Relaxed point defects in HfSnO4 (P2/c)

Each is one defect in a periodic cell, named by the atoms that it adds and removes. Nearby atoms may have rearranged, and its site needn't be the most stable one. Unless it was free, the lattice is the bulk crystal's, which may come from another functional.

O in place of one Sn atom (Hf16O65Sn15, charge -4), loosely relaxed in r2SCAN:
96
Lattice="9.6582 -5.7394 0.1359 -9.6582 -5.7394 -0.1359 -0.0562 -5.7394 -10.4689" pbc="T T T"
O 3.266 -11.773 -10.31
O -6.109 -9.344 -10.292
O -1.445 -15.005 -10.066
O -5.981 -12.113 -10.097
O -1.197 -12.111 -10.059
O -1.362 -9.245 -10.063
O -1.146 -6.372 -10.052
O 3.471 -9.176 -10.014
O 4.27 -12.549 -9.533
Hf 0.001 -16.16 -9.163
Sn -2.512 -13.406 -9.204
Hf -4.951 -10.414 -9.226
Sn -2.442 -7.657 -9.18
Hf -0.026 -10.589 -9.104
Hf 4.727 -10.585 -9.112
Sn 2.358 -7.653 -9.115
O -3.803 -12.116 -8.339
O -3.544 -9.227 -8.306
O 1.027 -6.387 -8.277
O 0.942 -12.024 -8.188
O 6.037 -9.253 -8.182
O 1.273 -9.24 -8.245
O 1.159 -15.069 -8.114
O 6.061 -12.031 -8.064
O -1.422 -13.738 -7.475
O -5.99 -10.908 -7.507
O -1.204 -10.859 -7.398
O 3.695 -10.858 -7.352
O -1.339 -7.996 -7.434
O 3.448 -7.993 -7.382
O -1.139 -5.127 -7.439
O -5.993 -8.143 -7.282
Sn -7.288 -9.522 -6.691
Hf -0.018 -12.51 -6.607
Sn -2.473 -9.556 -6.558
Hf -4.883 -6.756 -6.638
Hf -0.04 -6.685 -6.554
Sn 2.352 -9.592 -6.518
Sn 7.172 -9.596 -6.467
Hf 4.778 -6.725 -6.501
O -3.794 -10.864 -5.718
O 1.264 -13.729 -5.566
O 1.047 -10.873 -5.64
O -3.532 -7.984 -5.649
O 1.27 -7.99 -5.642
O 6.093 -7.99 -5.552
O 1.07 -5.127 -5.624
O 5.9 -10.844 -5.522
O -5.946 -6.378 -4.868
O -1.357 -3.509 -4.87
O -1.153 -12.113 -4.811
O -6.238 -9.319 -4.826
O -1.354 -9.251 -4.821
O 3.481 -9.254 -4.809
O -1.127 -6.369 -4.819
O 3.704 -6.406 -4.755
Hf -4.876 -10.538 -3.983
Sn -7.263 -7.678 -4.018
Hf -0.038 -10.54 -3.933
Sn -2.446 -7.65 -3.944
Sn 2.364 -7.682 -3.904
Hf -0.027 -4.752 -3.926
Hf 4.784 -10.503 -3.846
Sn 7.2 -7.671 -3.819
O -3.543 -9.267 -3.081
O 1.332 -9.315 -3.084
O -3.777 -6.375 -3.086
O 1.055 -6.379 -3.051
O 1.058 -12.134 -3.025
O 1.271 -3.5 -2.966
O 6.124 -9.26 -2.924
O 5.865 -6.406 -2.926
O -6.174 -7.97 -2.276
O -5.965 -5.126 -2.279
O -1.153 -5.119 -2.252
O -1.314 -2.258 -2.252
O -1.114 -10.862 -2.188
O -1.368 -7.981 -2.235
O 3.488 -7.984 -2.205
O 3.694 -5.107 -2.161
Sn -2.441 -9.567 -1.347
Hf -4.865 -6.682 -1.349
Hf 0.009 -6.748 -1.278
Sn -2.407 -3.841 -1.317
Sn 2.4 -3.825 -1.254
Hf -0.018 -0.992 -1.282
Sn 2.376 -9.526 -1.228
Hf 4.75 -6.762 -1.161
O 1.093 -8.142 -0.593
O -3.54 -7.981 -0.479
O -3.727 -5.14 -0.461
O 1.012 -5.068 -0.455
O 1.094 -10.913 -0.411
O 5.895 -5.113 -0.372
O 1.312 -2.24 -0.377
O 6.219 -7.986 -0.35

O in place of one Sn atom (Hf16O65Sn15, charge -6), loosely relaxed in r2SCAN:
96
Lattice="9.6582 -5.7394 0.1359 -9.6582 -5.7394 -0.1359 -0.0562 -5.7394 -10.4689" pbc="T T T"
O -6.134 -9.303 -10.339
O -1.256 -9.153 -10.183
O -1.393 -14.938 -10.09
O -5.966 -12.07 -10.103
O -1.207 -12.045 -10.131
O 3.771 -11.994 -10.141
O -1.149 -6.323 -10.077
O 3.496 -9.208 -9.989
Hf -0.002 -16.131 -9.177
Sn -2.47 -13.344 -9.196
Hf 4.766 -10.629 -9.155
Sn -2.413 -7.652 -9.21
Hf -0.027 -10.59 -9.107
Hf -4.998 -10.258 -9.129
Sn 2.394 -7.62 -9.119
O -3.274 -9.371 -8.454
O -3.81 -12.085 -8.346
O 0.933 -12.063 -8.298
O 1.282 -9.22 -8.266
O 1.026 -6.355 -8.327
O 5.837 -12.182 -8.201
O 6.086 -9.235 -8.24
O 1.092 -14.978 -8.074
O -5.55 -8.632 -7.706
O -6.113 -11.055 -7.553
O -1.387 -13.725 -7.452
O -1.322 -7.961 -7.465
O -1.173 -5.14 -7.499
O -1.11 -10.873 -7.381
O 3.676 -10.903 -7.402
O 3.481 -8.046 -7.409
Sn -7.224 -9.478 -6.764
Hf -5.159 -6.917 -6.694
Hf 0.242 -12.658 -6.595
Sn -2.421 -9.569 -6.606
Sn 2.367 -9.612 -6.553
Hf -0.014 -6.669 -6.569
Sn 7.13 -9.611 -6.513
Hf 4.767 -6.724 -6.535
O 2.396 -13.12 -6.29
O -3.804 -10.838 -5.785
O 1.072 -10.893 -5.661
O 5.815 -10.905 -5.661
O -3.563 -7.988 -5.726
O 1.283 -8.005 -5.694
O 1.146 -5.179 -5.716
O 6.056 -7.999 -5.587
O -8.947 -8.462 -5.235
O -1.111 -12.126 -4.879
O -6.216 -9.305 -4.906
O -1.349 -9.226 -4.856
O -1.093 -6.33 -4.876
O 3.483 -9.254 -4.844
O 3.727 -6.386 -4.771
O -1.601 -3.651 -4.845
O -5.815 -6.417 -4.736
Sn -7.31 -7.689 -4.11
Hf 0.068 -4.544 -4.07
Hf -4.833 -10.503 -4.019
Hf -0.05 -10.549 -3.976
Sn 2.357 -7.651 -3.953
Sn -2.45 -7.584 -4.025
Hf 4.833 -10.495 -3.915
Sn 7.219 -7.659 -3.889
O 1.33 -9.298 -3.151
O -3.519 -9.214 -3.129
O -3.687 -6.286 -3.07
O 1.079 -6.3 -3.142
O 1.073 -12.11 -3.041
O 5.937 -6.333 -3.027
O 6.078 -9.174 -2.906
O 1.357 -3.507 -2.864
O -6.13 -7.933 -2.296
O -1.355 -7.909 -2.301
O 3.484 -7.931 -2.263
O -5.943 -5.065 -2.324
O -1.072 -5.005 -2.327
O -1.312 -2.198 -2.3
O -1.087 -10.818 -2.215
O 3.77 -5.082 -2.17
Sn -2.4 -9.481 -1.381
Hf -4.856 -6.593 -1.356
Hf 0.035 -6.631 -1.375
Sn -2.395 -3.816 -1.357
Sn 2.38 -9.478 -1.288
Hf 0.007 -0.982 -1.298
Hf 4.805 -6.745 -1.246
Sn 2.478 -3.806 -1.232
O 1.104 -8.061 -0.716
O -3.508 -7.913 -0.494
O -3.744 -5.046 -0.46
O 1.082 -10.852 -0.438
O 1.104 -5.074 -0.434
O 5.992 -5.073 -0.409
O 1.37 -2.181 -0.383
O 6.199 -7.937 -0.343

O in place of one Sn atom (Hf16O65Sn15, charge +1, atomic moments summing to 0.8 μB), loosely relaxed in r2SCAN:
96
Lattice="9.6582 -5.7394 0.1359 -9.6582 -5.7394 -0.1359 -0.0562 -5.7394 -10.4689" pbc="T T T"
O -1.433 -15.004 -10.074
O -5.958 -12.133 -10.096
O -6.257 -9.331 -10.112
O -1.397 -9.181 -10.147
O -1.183 -6.358 -10.075
O -1.068 -12.072 -9.999
O 3.454 -9.247 -10.025
O 3.259 -12.021 -9.812
Hf -0.083 -10.344 -9.269
Hf -0.035 -16.231 -9.219
Sn -2.419 -13.361 -9.194
Hf -4.896 -10.487 -9.179
Sn -2.508 -7.622 -9.199
O 2.373 -12.762 -9.132
Sn 2.366 -7.66 -9.129
Hf 4.814 -10.344 -8.99
O 1.497 -12.02 -8.457
O 1.327 -15.063 -8.276
O -3.743 -12.098 -8.318
O 5.803 -12.07 -8.255
O -3.495 -9.264 -8.317
O 1.031 -6.393 -8.297
O 1.277 -9.248 -8.232
O 6.129 -9.181 -8.108
O -1.273 -13.732 -7.493
O -5.95 -10.932 -7.476
O -1.008 -10.878 -7.498
O -1.346 -7.983 -7.503
O -1.115 -5.115 -7.467
O -6 -8.122 -7.391
O 3.513 -8.038 -7.427
O 3.694 -10.861 -7.346
Sn -7.247 -9.561 -6.691
Sn -2.405 -9.581 -6.595
Hf -4.862 -6.753 -6.606
Hf -0.017 -6.712 -6.561
Hf -0.061 -12.47 -6.465
Sn 2.371 -9.556 -6.491
Hf 4.815 -6.761 -6.481
Sn 7.261 -9.584 -6.414
O 1.314 -13.708 -5.666
O -3.734 -10.869 -5.716
O 1.061 -10.878 -5.667
O -3.507 -7.99 -5.692
O 1.072 -5.105 -5.67
O 5.917 -10.846 -5.566
O 1.306 -7.969 -5.628
O 6.167 -7.986 -5.559
O -6.198 -9.275 -4.885
O -1.325 -9.263 -4.861
O -5.95 -6.371 -4.884
O -1.122 -12.133 -4.844
O 3.499 -9.231 -4.785
O -1.111 -6.37 -4.834
O -1.304 -3.49 -4.844
O 3.748 -6.394 -4.739
Hf -4.855 -10.493 -4.029
Sn -7.268 -7.663 -4.041
Sn -2.435 -7.661 -3.962
Hf -0.014 -10.489 -3.892
Hf 4.79 -10.524 -3.862
Sn 2.4 -7.664 -3.882
Hf -0.003 -4.786 -3.923
Sn 7.221 -7.69 -3.825
O 1.039 -12.133 -3.051
O -3.543 -9.265 -3.065
O -3.761 -6.372 -3.091
O 1.332 -9.276 -3.038
O 1.08 -6.371 -3.04
O 1.291 -3.492 -3.005
O 6.093 -9.232 -2.943
O 5.907 -6.395 -2.94
O -6.176 -7.968 -2.295
O -5.942 -5.106 -2.253
O -1.134 -10.868 -2.206
O -1.364 -7.99 -2.231
O -1.127 -5.106 -2.219
O -1.379 -2.246 -2.228
O 3.476 -7.969 -2.121
O 3.728 -5.139 -2.12
Hf -4.852 -6.711 -1.362
Sn -2.472 -3.845 -1.372
Sn -2.466 -9.581 -1.33
Hf -0.003 -6.757 -1.315
Hf 4.845 -6.733 -1.315
Sn 2.417 -3.817 -1.297
Hf -0.025 -1.022 -1.31
Sn 2.379 -9.559 -1.225
O 1.129 -8.124 -0.53
O -3.752 -5.118 -0.456
O 1.079 -10.935 -0.446
O -3.525 -7.986 -0.419
O 1.096 -5.122 -0.441
O 1.274 -2.301 -0.362
O 6.063 -7.993 -0.294
O 5.799 -5.139 -0.289

O in place of one Sn atom (Hf16O65Sn15, charge -1, atomic moments summing to 0.9 μB), loosely relaxed in r2SCAN:
96
Lattice="9.6582 -5.7394 0.1359 -9.6582 -5.7394 -0.1359 -0.0562 -5.7394 -10.4689" pbc="T T T"
O -6.064 -9.241 -10.275
O -1.409 -14.966 -10.067
O -5.971 -12.097 -10.101
O 3.606 -11.895 -10.1
O -1.378 -9.176 -10.139
O -1.16 -6.357 -10.067
O -1.082 -12.082 -9.988
O 3.472 -9.22 -10.025
Hf -0.014 -16.184 -9.183
Sn -2.461 -13.362 -9.192
Hf -4.939 -10.403 -9.227
Hf -0.127 -10.372 -9.238
Sn -2.474 -7.609 -9.19
Hf 4.803 -10.441 -9.062
Sn 2.368 -7.647 -9.126
O 1.945 -13.022 -8.864
O 1.238 -12.166 -8.275
O -3.758 -12.085 -8.327
O 1.292 -9.299 -8.255
O -3.489 -9.245 -8.331
O 1.029 -6.395 -8.279
O 5.835 -12.086 -8.236
O 1.184 -15.084 -8.133
O 6.107 -9.199 -8.139
O -1.342 -13.7 -7.464
O -5.973 -10.905 -7.509
O -1.053 -10.881 -7.457
O -1.318 -8.005 -7.5
O -1.17 -5.143 -7.461
O 3.684 -10.863 -7.374
O 3.478 -8.006 -7.416
O -6.015 -8.133 -7.346
Sn -7.272 -9.538 -6.683
Sn -2.428 -9.564 -6.588
Hf -4.899 -6.762 -6.629
Hf -0.034 -6.686 -6.551
Sn 2.373 -9.568 -6.509
Hf 4.798 -6.719 -6.511
Hf -0.128 -12.491 -6.397
Sn 7.217 -9.573 -6.431
O 1.037 -10.878 -5.669
O -3.757 -10.848 -5.724
O -3.507 -7.973 -5.697
O 1.28 -13.696 -5.602
O 5.904 -10.839 -5.558
O 1.284 -7.979 -5.641
O 6.129 -7.968 -5.554
O 1.062 -5.114 -5.638
O -1.329 -9.248 -4.857
O -5.959 -6.372 -4.882
O -1.319 -3.46 -4.858
O -1.168 -12.095 -4.785
O -6.23 -9.294 -4.84
O 3.492 -9.238 -4.811
O -1.122 -6.355 -4.822
O 3.732 -6.378 -4.76
Hf -4.86 -10.504 -3.998
Sn -7.265 -7.669 -4.013
Sn -2.444 -7.647 -3.963
Hf 0.004 -10.459 -3.887
Hf 4.778 -10.517 -3.868
Sn 2.393 -7.652 -3.908
Hf -0.02 -4.759 -3.916
Sn 7.177 -7.676 -3.805
O 1.359 -9.273 -3.058
O -3.535 -9.244 -3.078
O -3.767 -6.363 -3.096
O 1.046 -12.118 -3.048
O 1.076 -6.357 -3.039
O 1.271 -3.487 -2.967
O 6.086 -9.233 -2.932
O 5.897 -6.362 -2.942
O -6.175 -7.968 -2.272
O -5.947 -5.115 -2.272
O -1.096 -10.84 -2.194
O -1.348 -7.975 -2.248
O 3.507 -7.965 -2.211
O -1.134 -5.1 -2.222
O -1.362 -2.234 -2.233
O 3.725 -5.121 -2.116
Hf -4.849 -6.688 -1.357
Sn -2.46 -3.836 -1.366
Sn -2.432 -9.55 -1.339
Hf 0.02 -6.754 -1.293
Sn 2.408 -3.83 -1.267
Hf -0.011 -0.988 -1.297
Sn 2.42 -9.515 -1.207
Hf 4.814 -6.774 -1.248
O 1.139 -8.116 -0.569
O -3.708 -5.136 -0.455
O 1.107 -10.909 -0.419
O -3.517 -7.964 -0.446
O 1.071 -5.102 -0.399
O 1.287 -2.274 -0.356
O 6.149 -7.967 -0.311
O 5.918 -5.109 -0.337

O in place of one Sn atom (Hf16O65Sn15, charge -3, atomic moments summing to 0.9 μB), loosely relaxed in r2SCAN:
96
Lattice="9.6582 -5.7394 0.1359 -9.6582 -5.7394 -0.1359 -0.0562 -5.7394 -10.4689" pbc="T T T"
O 3.194 -11.883 -10.3
O -6.104 -9.357 -10.28
O -1.456 -14.999 -10.058
O -5.978 -12.136 -10.102
O -1.179 -12.098 -10.068
O -1.364 -9.241 -10.076
O -1.161 -6.368 -10.055
O 3.459 -9.254 -9.996
O 4.074 -12.665 -9.593
Hf -0.007 -16.159 -9.156
Sn -2.479 -13.37 -9.204
Hf -4.937 -10.435 -9.218
Sn -2.443 -7.671 -9.199
Hf -0.018 -10.575 -9.113
Sn 2.352 -7.658 -9.111
Hf 4.818 -10.447 -9.022
O -3.795 -12.117 -8.329
O -3.547 -9.225 -8.31
O 1.024 -6.381 -8.277
O 5.951 -12.053 -8.173
O 0.955 -12.001 -8.188
O 1.267 -9.224 -8.235
O 1.15 -15.064 -8.117
O 6.062 -9.211 -8.138
O -1.406 -13.728 -7.471
O -5.991 -10.918 -7.501
O -1.197 -10.851 -7.411
O 3.698 -10.862 -7.375
O -1.363 -7.976 -7.443
O 3.475 -8.014 -7.399
O -1.168 -5.132 -7.44
O -5.992 -8.14 -7.306
Sn -7.291 -9.522 -6.695
Hf -0.004 -12.491 -6.605
Sn -2.469 -9.556 -6.561
Hf -4.891 -6.768 -6.628
Hf -0.045 -6.69 -6.555
Sn 2.352 -9.592 -6.52
Hf 4.784 -6.727 -6.487
Sn 7.215 -9.568 -6.42
O -3.795 -10.857 -5.714
O 1.275 -13.718 -5.577
O 1.052 -10.864 -5.633
O -3.531 -7.982 -5.65
O 1.278 -7.983 -5.65
O 1.066 -5.124 -5.635
O 5.904 -10.835 -5.548
O 6.11 -7.982 -5.534
O -5.948 -6.372 -4.874
O -1.145 -12.105 -4.807
O -6.233 -9.303 -4.835
O 3.488 -9.252 -4.817
O -1.353 -9.247 -4.825
O -1.124 -6.369 -4.817
O -1.333 -3.499 -4.845
O 3.709 -6.403 -4.746
Hf -4.882 -10.516 -3.991
Sn -7.27 -7.667 -4.02
Hf -0.044 -10.537 -3.927
Hf 4.797 -10.498 -3.857
Sn -2.437 -7.657 -3.939
Sn 2.364 -7.689 -3.911
Hf -0.015 -4.764 -3.918
Sn 7.223 -7.662 -3.808
O -3.55 -9.267 -3.063
O 1.331 -9.31 -3.077
O -3.772 -6.374 -3.094
O 1.068 -6.38 -3.056
O 1.058 -12.126 -3.017
O 1.275 -3.495 -2.974
O 6.127 -9.251 -2.925
O 5.877 -6.398 -2.926
O -6.171 -7.974 -2.278
O -5.953 -5.122 -2.282
O -1.145 -5.123 -2.252
O -1.128 -10.864 -2.18
O -1.375 -7.989 -2.218
O 3.497 -7.989 -2.209
O -1.315 -2.255 -2.239
O 3.708 -5.109 -2.149
Hf -4.854 -6.684 -1.358
Sn -2.459 -9.58 -1.33
Hf 0.017 -6.757 -1.286
Sn -2.404 -3.848 -1.322
Sn 2.396 -3.82 -1.27
Hf -0.02 -0.992 -1.275
Sn 2.379 -9.539 -1.231
Hf 4.779 -6.775 -1.231
O 1.133 -8.119 -0.585
O -3.719 -5.152 -0.463
O 1.031 -5.077 -0.46
O 1.087 -10.906 -0.41
O -3.559 -8.002 -0.444
O 6.2 -7.983 -0.36
O 1.324 -2.242 -0.376
O 5.841 -5.133 -0.324

O in place of one Sn atom (Hf16O65Sn15, charge -5, atomic moments summing to 0.9 μB), loosely relaxed in r2SCAN:
96
Lattice="9.6582 -5.7394 0.1359 -9.6582 -5.7394 -0.1359 -0.0562 -5.7394 -10.4689" pbc="T T T"
O -6.143 -9.302 -10.346
O -1.316 -9.174 -10.15
O -1.397 -14.945 -10.09
O -5.977 -12.072 -10.105
O -1.228 -12.042 -10.135
O 3.766 -11.982 -10.123
O -1.157 -6.327 -10.066
O 3.485 -9.197 -9.988
Hf -0.007 -16.129 -9.163
Sn -2.476 -13.349 -9.202
Hf 4.773 -10.599 -9.167
Hf -5.007 -10.309 -9.19
Sn -2.435 -7.643 -9.208
Hf -0.048 -10.567 -9.117
Sn 2.373 -7.62 -9.122
O -3.815 -12.085 -8.353
O -3.377 -9.328 -8.398
O 0.906 -12.061 -8.349
O 1.275 -9.223 -8.262
O 1.021 -6.354 -8.311
O 5.865 -12.137 -8.198
O 6.086 -9.221 -8.222
O 1.101 -14.994 -8.051
O -5.506 -8.558 -7.728
O -1.383 -13.722 -7.466
O -6.086 -10.996 -7.536
O -1.335 -7.976 -7.472
O -1.177 -5.14 -7.482
O -1.124 -10.873 -7.388
O 3.721 -10.84 -7.395
O 3.46 -8.009 -7.406
Hf 0.229 -12.654 -6.659
Sn -7.251 -9.505 -6.705
Hf -5.084 -6.827 -6.675
O 2.563 -13.146 -6.6
Sn -2.425 -9.574 -6.59
Sn 2.37 -9.601 -6.553
Hf -0.032 -6.683 -6.567
Sn 7.138 -9.601 -6.5
Hf 4.774 -6.722 -6.532
O -3.797 -10.845 -5.768
O 1.115 -10.953 -5.68
O -3.552 -7.979 -5.721
O 1.265 -8.02 -5.684
O 1.129 -5.196 -5.685
O 5.83 -10.896 -5.621
O 6.068 -7.995 -5.582
O -8.748 -8.384 -5.334
O -1.087 -12.147 -4.891
O -6.186 -9.27 -4.903
O -1.339 -9.238 -4.853
O -1.103 -6.329 -4.864
O -1.505 -3.591 -4.872
O 3.484 -9.243 -4.844
O -5.9 -6.395 -4.772
O 3.715 -6.378 -4.776
Hf -0.034 -10.571 -3.994
Hf -4.833 -10.517 -4.008
Sn -7.272 -7.696 -4.003
Sn -2.449 -7.595 -4.015
Hf 0.066 -4.582 -4.042
Hf 4.807 -10.484 -3.89
Sn 2.353 -7.652 -3.949
Sn 7.226 -7.649 -3.885
O 1.33 -9.311 -3.155
O -3.521 -9.222 -3.128
O -3.728 -6.312 -3.086
O 1.066 -6.312 -3.128
O 1.076 -12.118 -3.019
O 5.929 -6.346 -3.016
O 6.096 -9.194 -2.93
O 1.349 -3.516 -2.87
O -6.129 -7.957 -2.265
O -1.365 -7.915 -2.293
O 3.481 -7.946 -2.262
O -5.955 -5.085 -2.314
O -1.088 -5.018 -2.326
O -1.317 -2.202 -2.286
O -1.082 -10.824 -2.232
O 3.75 -5.091 -2.168
Sn -2.397 -9.497 -1.383
Hf 0.018 -6.653 -1.357
Hf -4.846 -6.614 -1.352
Sn -2.402 -3.814 -1.361
Sn 2.364 -9.488 -1.291
Hf -0.007 -0.97 -1.284
Hf 4.785 -6.749 -1.23
Sn 2.461 -3.833 -1.215
O 1.094 -8.075 -0.703
O -3.517 -7.929 -0.492
O -3.748 -5.06 -0.466
O 1.078 -10.859 -0.422
O 1.078 -5.076 -0.437
O 5.99 -5.08 -0.416
O 1.347 -2.2 -0.382
O 6.179 -7.949 -0.339

Hf in place of one O atom (Hf17O63Sn16, charge +2), loosely relaxed in r2SCAN:
96
Lattice="9.6582 -5.7394 0.1359 -9.6582 -5.7394 -0.1359 -0.0562 -5.7394 -10.4689" pbc="T T T"
O -5.994 -12.101 -10.105
O 3.892 -11.96 -10.086
O -1.438 -9.309 -10.107
O -1.186 -6.498 -10.138
O -1.317 -14.982 -9.953
O 3.423 -14.907 -9.984
O -1.113 -12.212 -10.029
O 3.502 -9.223 -10.046
Sn -2.668 -13.322 -9.193
Hf -4.962 -10.434 -9.232
Hf 4.896 -10.431 -9.165
Sn -2.518 -7.712 -9.2
Hf 0.228 -13.659 -9.14
Hf -0.103 -10.433 -9.122
Sn 2.396 -7.708 -9.124
Hf -0.092 -5.122 -9.15
Sn 2.768 -12.946 -8.828
O -3.831 -12.026 -8.291
O -3.586 -9.244 -8.292
O 1.081 -15.19 -8.155
O 5.898 -12.082 -8.203
O 1.323 -9.342 -8.241
O 1.016 -6.53 -8.209
O 6.115 -9.191 -8.124
O -1.282 -13.663 -7.566
O 3.643 -10.978 -7.487
O -6.034 -10.901 -7.518
O -1.36 -8.025 -7.496
O -1.153 -10.84 -7.406
O -5.984 -8.101 -7.376
O 3.506 -8.035 -7.409
O -1.204 -5.218 -7.418
Sn -7.297 -9.594 -6.642
Sn -2.48 -9.562 -6.556
Hf -4.76 -6.69 -6.557
Sn 2.428 -9.594 -6.515
Hf -0.101 -12.356 -6.374
Sn 7.241 -9.565 -6.447
Hf -0.082 -6.813 -6.447
Hf 4.754 -6.706 -6.442
O 1.293 -13.698 -5.679
O 1.073 -10.855 -5.653
O -3.812 -10.829 -5.717
O 1.026 -5.142 -5.664
O 5.896 -10.807 -5.563
O -3.528 -7.98 -5.64
O 1.304 -8.025 -5.602
O 6.165 -7.941 -5.609
O -6.231 -9.259 -4.89
O -1.305 -9.158 -4.863
O -5.942 -6.333 -4.902
O -1.211 -11.99 -4.773
O 3.526 -9.22 -4.812
O 8.363 -9.127 -4.782
O -1.149 -6.315 -4.778
O 3.711 -6.342 -4.731
Sn -7.254 -7.64 -4.06
Hf -4.849 -10.432 -3.982
Hf -0.018 -4.665 -3.989
Hf -0.006 -10.396 -3.89
Sn 2.424 -7.652 -3.893
Sn -2.452 -7.626 -3.925
Hf 4.78 -10.486 -3.827
Sn 7.187 -7.626 -3.841
O 1.068 -12.088 -3.101
O -3.5 -9.218 -3.052
O -3.772 -6.333 -3.077
O 1.106 -6.299 -3.103
O 1.35 -9.223 -3.005
O 6.098 -9.194 -2.959
O 5.921 -6.305 -3.001
O 1.261 -3.445 -2.981
O -6.173 -7.969 -2.319
O -1.14 -5.063 -2.267
O -1.361 -2.241 -2.266
O -1.039 -10.828 -2.184
O -1.322 -7.957 -2.231
O -5.954 -5.091 -2.241
O 3.482 -7.956 -2.139
O 3.736 -5.099 -2.135
Hf -0.007 -6.589 -1.483
Hf -4.887 -6.704 -1.374
Sn -2.482 -3.823 -1.367
Hf 0.029 -1.043 -1.4
Sn -2.347 -9.536 -1.339
Hf 4.876 -6.721 -1.319
Sn 2.408 -3.829 -1.279
Sn 2.386 -9.526 -1.207
O -3.533 -8.007 -0.46
O 1.077 -8.012 -0.543
O -3.754 -5.137 -0.456
O 1.086 -10.909 -0.405
O 1.079 -5.127 -0.373
O 6.045 -5.098 -0.364
O 1.307 -2.27 -0.367
O 6.106 -8.006 -0.326

Hf in place of one O atom (Hf17O63Sn16, charge +4), loosely relaxed in r2SCAN:
96
Lattice="9.6582 -5.7394 0.1359 -9.6582 -5.7394 -0.1359 -0.0562 -5.7394 -10.4689" pbc="T T T"
O -6.258 -9.219 -10.167
O -1.206 -6.537 -10.169
O -5.951 -12.12 -10.086
O -1.478 -9.258 -10.143
O 3.532 -9.222 -10.058
O -1.239 -15.091 -10.001
O 3.789 -11.975 -9.979
O -0.99 -12.209 -9.942
Hf 0.151 -13.873 -9.303
Sn -2.698 -13.205 -9.173
Hf -5.003 -10.375 -9.247
Hf 4.935 -10.412 -9.171
Hf -0.139 -10.279 -9.213
Sn -2.571 -7.696 -9.207
Sn 2.451 -7.728 -9.114
Hf -0.049 -5.311 -9.132
Sn 2.527 -12.452 -8.541
O 1.124 -15.195 -8.256
O 5.905 -12.042 -8.188
O -3.818 -11.941 -8.244
O 1.364 -9.388 -8.247
O -3.607 -9.205 -8.247
O 6.177 -9.159 -8.161
O 1.06 -6.605 -8.145
O -1.208 -13.633 -7.65
O -1.31 -8.082 -7.553
O 3.595 -10.964 -7.47
O -6.029 -10.871 -7.516
O -1.051 -10.913 -7.474
O -6.12 -7.999 -7.469
O 3.529 -8.053 -7.385
O -1.182 -5.234 -7.423
Sn -7.309 -9.58 -6.675
Sn -2.436 -9.601 -6.577
Hf -4.732 -6.77 -6.562
Sn 2.398 -9.565 -6.465
Sn 7.232 -9.591 -6.461
Hf -0.1 -6.84 -6.394
Hf 4.744 -6.681 -6.433
Hf -0.199 -12.424 -6.258
O 1.279 -13.701 -5.692
O 1.037 -10.894 -5.671
O -3.767 -10.836 -5.688
O -3.486 -8.003 -5.65
O 1.006 -5.129 -5.682
O 5.874 -10.83 -5.609
O 1.3 -8.029 -5.556
O 6.182 -7.932 -5.645
O -6.216 -9.248 -4.927
O -1.263 -9.144 -4.9
O -5.934 -6.359 -4.939
O 3.514 -9.229 -4.787
O 8.389 -9.054 -4.847
O -1.165 -6.291 -4.759
O -1.239 -11.98 -4.715
O 3.715 -6.33 -4.727
Sn -7.237 -7.646 -4.068
Hf -4.855 -10.444 -3.969
Hf -0.026 -4.624 -4.009
Hf 4.773 -10.531 -3.852
Hf 0.023 -10.374 -3.874
Sn -2.438 -7.642 -3.911
Sn 2.445 -7.637 -3.865
Sn 7.117 -7.628 -3.826
O 1.079 -12.085 -3.121
O -3.759 -6.354 -3.081
O 1.12 -6.263 -3.119
O -3.481 -9.234 -3.043
O 1.352 -9.208 -2.971
O 6.096 -9.238 -3.002
O 1.245 -3.41 -2.977
O 5.861 -6.334 -2.949
O -6.164 -7.974 -2.321
O -5.936 -5.133 -2.256
O -1.13 -5.049 -2.257
O -1.39 -2.256 -2.285
O -1.03 -10.848 -2.192
O -1.288 -7.967 -2.208
O 3.489 -7.972 -2.14
O 3.713 -5.098 -2.121
Hf 0.022 -6.555 -1.52
Hf -4.869 -6.71 -1.374
Sn -2.527 -3.824 -1.397
Hf 0.028 -1.076 -1.443
Sn -2.343 -9.572 -1.347
Sn 2.412 -3.806 -1.286
Sn 2.414 -9.569 -1.215
Hf 4.783 -6.721 -1.244
O 1.163 -7.954 -0.526
O 1.083 -10.94 -0.4
O -3.464 -8.01 -0.44
O -3.717 -5.164 -0.431
O 1.069 -5.092 -0.37
O 6.02 -5.114 -0.35
O 6.058 -8.024 -0.322
O 1.284 -2.294 -0.321
